Relaxed structures: R-3m Bi2Te3(0001) on P41212 TeO2(110)

6 cells of Bi2Te3(0001) on 2 of TeO2(110), with [10-10] along [001]; the film is strained by +2.5% and −0.1% in the plane and −1.3% along its normal. The learned potential PET-MAD placed the film on the substrate, for up to three pairs of terminations. DFT then relaxed up to 6 Å on each side of the interface, with the rest of the substrate held and the rest of the film rigid, and the same atoms of each slab alone.

The interface (36 Bi, 96 O and 102 Te atoms), relaxed in r2SCAN+rVV10:
234
Lattice="0 7.6001 0 -13.5083 0 0 0 0 67.2" pbc="T T F"
O -8.707 0.999 7.694
O -1.953 0.999 7.694
Te -13.436 0.448 8.157
Te -6.682 0.448 8.157
Te -10.224 1.982 8.162
Te -3.47 1.982 8.162
O -11.292 0.449 8.426
O -4.538 0.449 8.426
O -13.38 1.951 9.27
O -6.626 1.951 9.27
O -7.098 6.646 9.295
O -0.343 6.646 9.295
O -9.777 2.397 9.973
O -3.023 2.397 9.973
O -10.597 5.323 10.035
O -3.843 5.323 10.035
O -8.072 4.394 10.78
O -1.318 4.394 10.78
O -12.178 3.455 11.123
O -5.424 3.455 11.123
Te -10.144 4.003 11.199
Te -3.39 4.003 11.199
Te -6.894 5.776 11.291
Te -0.14 5.776 11.291
Te -13.394 2.041 11.397
Te -6.64 2.041 11.397
Te -10.146 7.571 11.487
Te -3.392 7.571 11.487
O -12.237 0.549 11.565
O -5.483 0.549 11.565
O -8.149 7.1 11.848
O -1.395 7.1 11.848
O -9.803 1.386 12.712
O -3.049 1.386 12.712
O -10.64 6.176 12.696
O -3.886 6.176 12.696
O -7.152 5.154 13.331
O -0.398 5.154 13.331
O -13.082 2.323 13.471
O -6.328 2.323 13.471
O -8.795 3.311 14.337
O -2.041 3.311 14.337
O -11.467 4.289 14.337
O -4.713 4.289 14.337
Te -6.754 3.8 14.59
Te 0 3.8 14.59
Te -9.977 1.9 14.745
Te -3.223 1.9 14.745
Te -10.286 5.7 14.745
Te -3.531 5.7 14.745
Te -6.754 0 14.899
Te 0 0 14.899
O -8.795 0.489 15.152
O -2.041 0.489 15.152
O -11.467 7.111 15.152
O -4.713 7.111 15.152
O -13.101 1.411 16.08
O -6.347 1.411 16.08
O -7.161 6.189 16.08
O -0.407 6.189 16.08
O -9.724 2.389 16.786
O -2.97 2.389 16.786
O -10.539 5.211 16.786
O -3.784 5.211 16.786
O -12.172 3.311 17.714
O -5.418 3.311 17.714
O -8.09 4.289 17.714
O -1.336 4.289 17.714
Te -10.131 3.8 17.967
Te -3.377 3.8 17.967
Te -13.354 1.9 18.122
Te -6.6 1.9 18.122
Te -6.909 5.7 18.122
Te -0.154 5.7 18.122
Te -10.131 0 18.276
Te -3.377 0 18.276
O -12.172 0.489 18.529
O -5.418 0.489 18.529
O -8.09 7.111 18.529
O -1.336 7.111 18.529
O -9.724 1.411 19.457
O -2.97 1.411 19.457
O -10.539 6.189 19.457
O -3.784 6.189 19.457
O -13.101 2.389 20.163
O -6.347 2.389 20.163
O -7.161 5.211 20.163
O -0.407 5.211 20.163
O -8.795 3.311 21.091
O -2.041 3.311 21.091
O -11.467 4.289 21.091
O -4.713 4.289 21.091
Te -6.754 3.8 21.344
Te 0 3.8 21.344
Te -9.977 1.9 21.499
Te -3.223 1.9 21.499
Te -10.286 5.7 21.499
Te -3.531 5.7 21.499
Te -6.754 0 21.653
Te 0 0 21.653
O -8.795 0.489 21.906
O -2.041 0.489 21.906
O -11.467 7.111 21.906
O -4.713 7.111 21.906
O -7.185 6.125 22.763
O -0.42 6.129 22.768
O -6.356 1.347 22.916
O -13.127 1.365 22.904
O -9.621 2.384 23.547
O -10.452 5.186 23.524
O -3.731 5.166 23.532
O -2.895 2.369 23.562
O -12.11 3.303 24.366
O -5.378 3.29 24.497
Te -10.115 3.78 24.739
O -8.03 4.346 24.675
O -1.277 4.363 24.671
Te -3.367 3.773 24.753
Te -6.865 5.825 24.821
Te -0.119 5.845 24.833
Te -13.348 1.983 24.927
Te -10.114 0.202 25
Te -6.628 1.94 24.965
Te -3.35 0.197 25.082
O -8.091 7.22 25.119
O -1.325 7.266 25.086
O -12.184 0.595 25.423
O -5.446 0.577 25.486
O -9.682 1.448 26.234
O -10.494 6.172 26.168
O -2.916 1.486 26.266
O -3.645 6.163 26.281
O -13.093 2.886 26.918
O -6.825 5.705 26.939
O -6.621 2.74 26.993
O -0.145 5.765 26.952
O -8.978 4.342 27.828
O -2.119 4.212 27.865
Te -10.002 5.912 27.991
Te -6.869 4.221 28.061
Te -0.004 4.274 28.06
Te -3.305 5.65 28.081
O -4.74 4.505 28.313
O -11.522 5.001 28.549
Te -11.979 2.209 31.317
Te -2.989 2.236 31.288
Te -0.743 6.045 31.337
Te -7.49 2.208 31.369
Te -5.262 6.047 31.382
Te -9.703 5.995 31.466
Bi -5.212 0.996 33.027
Bi -0.746 1.013 32.994
Bi -12.017 4.749 33.027
Bi -2.982 4.779 33.011
Bi -9.742 0.994 33.061
Bi -7.457 4.749 33.095
Te -0.741 3.547 35.044
Te -5.208 3.549 35.073
Te -9.752 3.551 35.056
Te -12.001 7.343 35.05
Te -2.976 7.345 35.05
Te -7.479 7.355 35.06
Bi -11.988 2.323 37.077
Bi -7.485 2.323 37.077
Bi -2.982 2.323 37.077
Bi -9.736 6.123 37.077
Bi -5.234 6.123 37.077
Bi -0.731 6.123 37.077
Te -9.736 1.074 38.767
Te -5.234 1.074 38.767
Te -0.731 1.074 38.767
Te -11.988 4.874 38.767
Te -7.485 4.874 38.767
Te -2.982 4.874 38.767
Te -9.736 3.554 41.741
Te -5.233 3.554 41.741
Te -0.73 3.554 41.741
Te -11.987 7.354 41.741
Te -7.484 7.354 41.741
Te -2.981 7.354 41.741
Bi -11.987 2.306 43.432
Bi -7.484 2.306 43.432
Bi -2.982 2.306 43.432
Bi -9.736 6.106 43.432
Bi -5.233 6.106 43.432
Bi -0.73 6.106 43.432
Te -9.736 1.047 45.448
Te -5.233 1.047 45.448
Te -0.731 1.047 45.448
Te -11.987 4.847 45.448
Te -7.485 4.847 45.448
Te -2.982 4.847 45.448
Bi -9.736 3.59 47.464
Bi -5.234 3.59 47.464
Bi -0.731 3.59 47.464
Bi -11.988 7.39 47.464
Bi -7.485 7.39 47.464
Bi -2.982 7.39 47.464
Te -11.988 2.341 49.155
Te -7.485 2.341 49.155
Te -2.982 2.341 49.155
Te -9.736 6.141 49.155
Te -5.234 6.141 49.155
Te -0.731 6.141 49.155
Te -9.736 1.021 52.129
Te -5.233 1.021 52.129
Te -0.73 1.021 52.129
Te -11.987 4.821 52.129
Te -7.484 4.821 52.129
Te -2.981 4.821 52.129
Bi -9.736 3.572 53.819
Bi -5.233 3.572 53.819
Bi -0.73 3.572 53.819
Bi -11.987 7.372 53.819
Bi -7.484 7.372 53.819
Bi -2.982 7.372 53.819
Te -11.984 2.341 55.83
Te -7.481 2.341 55.83
Te -2.978 2.341 55.83
Te -9.733 6.141 55.83
Te -5.23 6.141 55.83
Te -0.727 6.141 55.83
Bi -9.73 1.104 57.873
Bi -5.227 1.104 57.873
Bi -0.724 1.104 57.873
Bi -11.981 4.904 57.873
Bi -7.478 4.904 57.873
Bi -2.975 4.904 57.873
Te -9.729 3.66 59.553
Te -5.226 3.66 59.553
Te -0.723 3.66 59.553
Te -11.98 7.461 59.553
Te -7.477 7.461 59.553
Te -2.975 7.461 59.553

The strained slab of R-3m Bi2Te3(0001) alone (36 Bi and 54 Te atoms), relaxed in r2SCAN+rVV10:
90
Lattice="0 7.6001 0 -13.5083 0 0 0 0 43.2" pbc="T T F"
Te -11.98 2.179 7.507
Te -7.478 2.178 7.508
Te -2.974 2.178 7.507
Te -9.729 5.978 7.508
Te -5.226 5.979 7.507
Te -0.723 5.978 7.507
Bi -9.729 0.939 9.183
Bi -5.226 0.94 9.183
Bi -0.723 0.939 9.184
Bi -11.98 4.74 9.184
Bi -7.477 4.739 9.184
Bi -2.974 4.739 9.183
Te -9.729 3.504 11.206
Te -5.226 3.504 11.206
Te -0.724 3.504 11.206
Te -11.981 7.304 11.206
Te -7.478 7.304 11.206
Te -2.975 7.304 11.206
Bi -11.981 2.276 13.23
Bi -7.478 2.276 13.23
Bi -2.976 2.276 13.23
Bi -9.73 6.076 13.23
Bi -5.227 6.076 13.23
Bi -0.724 6.076 13.23
Te -9.73 1.027 14.92
Te -5.227 1.027 14.92
Te -0.724 1.027 14.92
Te -11.981 4.827 14.92
Te -7.478 4.827 14.92
Te -2.976 4.827 14.92
Te -9.729 3.507 17.894
Te -5.226 3.507 17.894
Te -0.723 3.507 17.894
Te -11.98 7.307 17.894
Te -7.478 7.307 17.894
Te -2.975 7.307 17.894
Bi -11.98 2.259 19.585
Bi -7.478 2.259 19.585
Bi -2.975 2.259 19.585
Bi -9.729 6.059 19.585
Bi -5.226 6.059 19.585
Bi -0.724 6.059 19.585
Te -9.729 1 21.601
Te -5.227 1 21.601
Te -0.724 1 21.601
Te -11.981 4.8 21.601
Te -7.478 4.8 21.601
Te -2.975 4.8 21.601
Bi -9.73 3.543 23.617
Bi -5.227 3.543 23.617
Bi -0.724 3.543 23.617
Bi -11.981 7.343 23.617
Bi -7.478 7.343 23.617
Bi -2.976 7.343 23.617
Te -11.981 2.294 25.307
Te -7.478 2.294 25.307
Te -2.976 2.294 25.307
Te -9.73 6.094 25.307
Te -5.227 6.094 25.307
Te -0.724 6.094 25.307
Te -9.729 0.974 28.281
Te -5.226 0.974 28.281
Te -0.723 0.974 28.281
Te -11.98 4.774 28.281
Te -7.478 4.774 28.281
Te -2.975 4.774 28.281
Bi -9.729 3.525 29.972
Bi -5.226 3.525 29.972
Bi -0.724 3.525 29.972
Bi -11.98 7.325 29.972
Bi -7.478 7.325 29.972
Bi -2.975 7.325 29.972
Te -11.977 2.294 31.983
Te -7.475 2.294 31.983
Te -2.972 2.294 31.983
Te -9.726 6.094 31.983
Te -5.223 6.094 31.983
Te -0.721 6.094 31.983
Bi -9.723 1.057 34.026
Bi -5.22 1.057 34.026
Bi -0.718 1.057 34.026
Bi -11.974 4.857 34.026
Bi -7.472 4.857 34.026
Bi -2.969 4.857 34.026
Te -9.722 3.614 35.706
Te -5.219 3.614 35.706
Te -0.717 3.614 35.706
Te -11.974 7.414 35.706
Te -7.471 7.414 35.706
Te -2.968 7.414 35.706

The interface (36 Bi, 96 O and 102 Te atoms), relaxed in r2SCAN+rVV10:
234
Lattice="0 7.6001 0 -13.5083 0 0 0 0 67.2" pbc="T T F"
O -8.369 2.938 7.546
O -1.615 2.938 7.546
Te -9.871 2.231 8.242
Te -3.117 2.231 8.242
Te -7.262 7.58 8.351
Te -0.508 7.58 8.351
O -9.163 0.399 8.548
O -2.409 0.399 8.548
O -7.305 6.059 9.418
O -0.55 6.059 9.418
O -13.187 1.213 9.468
O -6.433 1.213 9.468
O -9.71 2.478 10.151
O -2.956 2.478 10.151
O -10.588 5.314 10.255
O -3.834 5.314 10.255
O -12.237 3.252 11.024
O -5.483 3.252 11.024
O -8.152 4.215 11.276
O -1.398 4.215 11.276
Te -10.238 3.938 11.402
Te -3.483 3.938 11.402
Te -13.419 1.886 11.542
Te -6.665 1.886 11.542
Te -6.966 5.653 11.499
Te -0.212 5.653 11.499
Te -10.203 7.555 11.671
Te -3.449 7.555 11.671
O -8.158 7.076 11.9
O -1.403 7.076 11.9
O -12.25 0.441 11.972
O -5.496 0.441 11.972
O -9.763 1.356 12.891
O -3.009 1.356 12.891
O -10.59 6.146 12.889
O -3.836 6.146 12.889
O -13.097 2.395 13.556
O -6.343 2.395 13.556
O -7.132 5.246 13.599
O -0.378 5.246 13.599
O -8.795 3.311 14.513
O -2.041 3.311 14.513
O -11.467 4.289 14.513
O -4.713 4.289 14.513
Te -6.754 3.8 14.766
Te 0 3.8 14.766
Te -9.977 1.9 14.92
Te -3.223 1.9 14.92
Te -10.286 5.7 14.92
Te -3.531 5.7 14.92
Te -6.754 0 15.074
Te 0 0 15.074
O -8.795 0.489 15.327
O -2.041 0.489 15.327
O -11.467 7.111 15.327
O -4.713 7.111 15.327
O -13.101 1.411 16.256
O -6.347 1.411 16.256
O -7.161 6.189 16.256
O -0.407 6.189 16.256
O -9.724 2.389 16.961
O -2.97 2.389 16.961
O -10.539 5.211 16.961
O -3.784 5.211 16.961
O -12.172 3.311 17.89
O -5.418 3.311 17.89
O -8.09 4.289 17.89
O -1.336 4.289 17.89
Te -10.131 3.8 18.143
Te -3.377 3.8 18.143
Te -13.354 1.9 18.297
Te -6.6 1.9 18.297
Te -6.909 5.7 18.297
Te -0.154 5.7 18.297
Te -10.131 0 18.451
Te -3.377 0 18.451
O -12.172 0.489 18.704
O -5.418 0.489 18.704
O -8.09 7.111 18.704
O -1.336 7.111 18.704
O -9.724 1.411 19.633
O -2.97 1.411 19.633
O -10.539 6.189 19.633
O -3.784 6.189 19.633
O -13.101 2.389 20.338
O -6.347 2.389 20.338
O -7.161 5.211 20.338
O -0.407 5.211 20.338
O -8.795 3.311 21.267
O -2.041 3.311 21.267
O -11.467 4.289 21.267
O -4.713 4.289 21.267
Te -6.754 3.8 21.52
Te 0 3.8 21.52
Te -9.977 1.9 21.674
Te -3.223 1.9 21.674
Te -10.286 5.7 21.674
Te -3.531 5.7 21.674
Te -6.754 0 21.828
Te 0 0 21.828
O -8.795 0.489 22.081
O -2.041 0.489 22.081
O -11.467 7.111 22.081
O -4.713 7.111 22.081
O -13.142 1.466 22.965
O -6.388 1.454 22.988
O -7.163 6.216 23.058
O -0.406 6.222 23.071
O -9.674 2.356 23.699
O -2.919 2.37 23.71
O -10.503 5.165 23.705
O -3.739 5.167 23.708
O -12.114 3.279 24.649
O -8.031 4.25 24.62
O -5.366 3.285 24.679
O -1.269 4.265 24.684
Te -10.073 3.757 24.902
Te -3.316 3.772 24.919
Te -13.295 1.862 25.05
Te -6.535 1.857 25.071
Te -6.871 5.687 25.052
Te -0.092 5.705 25.059
Te -10.049 0.138 25.181
Te -3.271 0.148 25.169
O -12.127 0.41 25.23
O -5.354 0.424 25.279
O -8.062 7.023 25.604
O -1.281 7.036 25.613
O -9.722 1.498 26.337
O -2.954 1.467 26.373
O -10.63 6.302 26.434
O -3.818 6.263 26.358
O -12.896 2.229 27.097
O -7.125 4.975 27.133
O -6.176 2.268 27.159
O -0.226 4.998 27.205
O -4.389 4.304 28.032
O -11.032 4.186 28.082
Te -12.921 3.695 28.225
Te -6.253 3.768 28.229
Te -10.142 5.934 28.254
Te -3.685 6.133 28.271
O -5.165 6.955 28.853
O -11.383 6.797 29.225
Te -10.801 1.456 31.408
Te -6.272 1.396 31.451
Te -1.773 1.439 31.451
Te -8.519 5.199 31.497
Te -13.073 5.279 31.509
Te -4.001 5.175 31.59
Bi -13.021 0.235 33.136
Bi -8.553 0.199 33.138
Bi -10.796 3.956 33.129
Bi -4.024 0.195 33.161
Bi -6.3 3.904 33.198
Bi -1.733 3.975 33.197
Te -8.552 2.748 35.163
Te -4.048 2.744 35.196
Te -13.011 2.76 35.205
Te -10.782 6.576 35.179
Te -6.296 6.564 35.161
Te -1.777 6.568 35.177
Bi -10.789 1.536 37.197
Bi -6.286 1.536 37.197
Bi -1.784 1.536 37.197
Bi -13.04 5.336 37.197
Bi -8.538 5.336 37.197
Bi -4.035 5.336 37.197
Te -13.04 0.287 38.888
Te -8.537 0.287 38.888
Te -4.035 0.287 38.888
Te -10.789 4.087 38.888
Te -6.286 4.087 38.888
Te -1.783 4.087 38.888
Te -13.04 2.767 41.861
Te -8.537 2.767 41.861
Te -4.034 2.767 41.861
Te -10.788 6.567 41.861
Te -6.285 6.567 41.861
Te -1.783 6.567 41.861
Bi -10.788 1.518 43.552
Bi -6.285 1.518 43.552
Bi -1.783 1.518 43.552
Bi -13.04 5.318 43.552
Bi -8.537 5.318 43.552
Bi -4.034 5.318 43.552
Te -13.04 0.26 45.568
Te -8.537 0.26 45.568
Te -4.035 0.26 45.568
Te -10.789 4.06 45.568
Te -6.286 4.06 45.568
Te -1.783 4.06 45.568
Bi -13.04 2.803 47.585
Bi -8.538 2.803 47.585
Bi -4.035 2.803 47.585
Bi -10.789 6.603 47.585
Bi -6.286 6.603 47.585
Bi -1.784 6.603 47.585
Te -10.789 1.553 49.275
Te -6.286 1.553 49.275
Te -1.783 1.553 49.275
Te -13.04 5.353 49.275
Te -8.537 5.353 49.275
Te -4.035 5.353 49.275
Te -13.04 0.234 52.249
Te -8.537 0.234 52.249
Te -4.034 0.234 52.249
Te -10.788 4.034 52.249
Te -6.285 4.034 52.249
Te -1.783 4.034 52.249
Bi -13.04 2.785 53.94
Bi -8.537 2.785 53.94
Bi -4.034 2.785 53.94
Bi -10.788 6.585 53.94
Bi -6.285 6.585 53.94
Bi -1.783 6.585 53.94
Te -10.785 1.554 55.95
Te -6.282 1.554 55.95
Te -1.78 1.554 55.95
Te -13.037 5.354 55.95
Te -8.534 5.354 55.95
Te -4.031 5.354 55.95
Bi -13.034 0.316 57.994
Bi -8.531 0.316 57.994
Bi -4.028 0.316 57.994
Bi -10.782 4.116 57.994
Bi -6.279 4.116 57.994
Bi -1.777 4.116 57.994
Te -13.033 2.873 59.673
Te -8.53 2.873 59.673
Te -4.027 2.873 59.673
Te -10.781 6.673 59.673
Te -6.279 6.673 59.673
Te -1.776 6.673 59.673
